Relaxed crystal structures

SnCl4 (P21/c), relaxed in r2SCAN+rVV10:
{"group": "P2_1/c", "cell": {"a": 9.62, "b": 6.519, "c": 9.727, "beta": 102.24}, "sites": [["Sn", "4e", 0.2479, 0.0807, 0.3733], ["Cl", "4e", 0.058, 0.077, 0.1842], ["Cl", "4e", 0.1878, 0.5871, 0.0601], ["Cl", "4e", 0.3128, 0.0873, 0.9346], ["Cl", "4e", 0.436, 0.5861, 0.8104]]}

InSnF7 (P21), relaxed in r2SCAN+rVV10:
{"group": "P2_1", "cell": {"a": 5.63, "b": 5.426, "c": 7.984, "beta": 104.74}, "sites": [["In", "2a", 0.1475, 0.25, 0.1898], ["Sn", "2a", 0.676, 0.7412, 0.2711], ["F", "2a", 0.9761, 0.5366, 0.3085], ["F", "2a", 0.8688, 0.0478, 0.2923], ["F", "2a", 0.4885, 0.432, 0.2697], ["F", "2a", 0.3616, 0.9205, 0.2461], ["F", "2a", 0.3816, 0.2043, 0.9785], ["F", "2a", 0.2849, 0.2308, 0.4785], ["F", "2a", 0.9348, 0.045, -0.0122]]}

Li2HgSn2F12 (R-3), relaxed in r2SCAN+rVV10:
{"group": "R-3", "cell": {"a": 4.966, "c": 29.373}, "sites": [["Hg", "3a", 0, 0, 0], ["Sn", "6c", 0, 0, 0.4239], ["Li", "6c", 0, 0, 0.1671], ["F", "18f", 0.3466, 0.3556, 0.0503], ["F", "18f", 0.3308, 0.9927, 0.1291]]}

Na2HgSn2F12 (R-3), relaxed in r2SCAN+rVV10:
{"group": "R-3", "cell": {"a": 5.322, "c": 29.077}, "sites": [["Hg", "3a", 0, 0, 0], ["Sn", "6c", 0, 0, 0.4179], ["Na", "6c", 0, 0, 0.1681], ["F", "18f", 0.3391, 0.3665, 0.0453], ["F", "18f", 0.3272, 0.9667, 0.1236]]}

Li4HgSn3F18 (R-3), relaxed in r2SCAN+rVV10:
{"group": "R-3", "cell": {"a": 4.937, "c": 43.039}, "sites": [["Hg", "3a", 0, 0, 0], ["Sn", "6c", 0, 0, 0.3955], ["Sn", "3b", 0, 0, 0.5], ["Li", "6c", 0, 0, 0.1145], ["Li", "6c", 0, 0, 0.2192], ["F", "18f", 0.3468, 0.3544, 0.0347], ["F", "18f", 0.3314, 0.9941, 0.0886], ["F", "18f", 0.3338, 0.3397, 0.1401]]}

Li2HgSn2F12 (P312), relaxed in r2SCAN+rVV10:
{"group": "P312", "cell": {"a": 4.965, "c": 9.804}, "sites": [["Hg", "1e", "2/3", "1/3", 0], ["Sn", "2g", 0, 0, 0.2721], ["Li", "1d", "1/3", "2/3", 0.5], ["Li", "1f", "2/3", "1/3", 0.5], ["F", "6l", 0.0122, 0.6888, 0.1512], ["F", "6l", 0.9985, 0.3266, 0.3875]]}

Li2HgSn2F12 (Cmm2), relaxed in r2SCAN+rVV10:
{"group": "Cmm2", "cell": {"a": 6.953, "b": 6.909, "c": 9.255}, "sites": [["Sn", "2a", 0, 0, 0.99], ["Li", "2a", 0, 0, 0.3699], ["Li", "2a", 0, 0, 0.6728], ["Sn", "2b", 0, 0.5, 0.5442], ["Hg", "2b", 0, 0.5, 0.178], ["F", "4d", 0.174, 0, 0.1673], ["F", "4d", 0.1945, 0, 0.8418], ["F", "4d", 0.2148, 0, 0.5157], ["F", "4e", 0, 0.2837, 1.0005], ["F", "4e", 0, 0.3024, 0.3785], ["F", "4e", 0, 0.2831, 0.674]]}
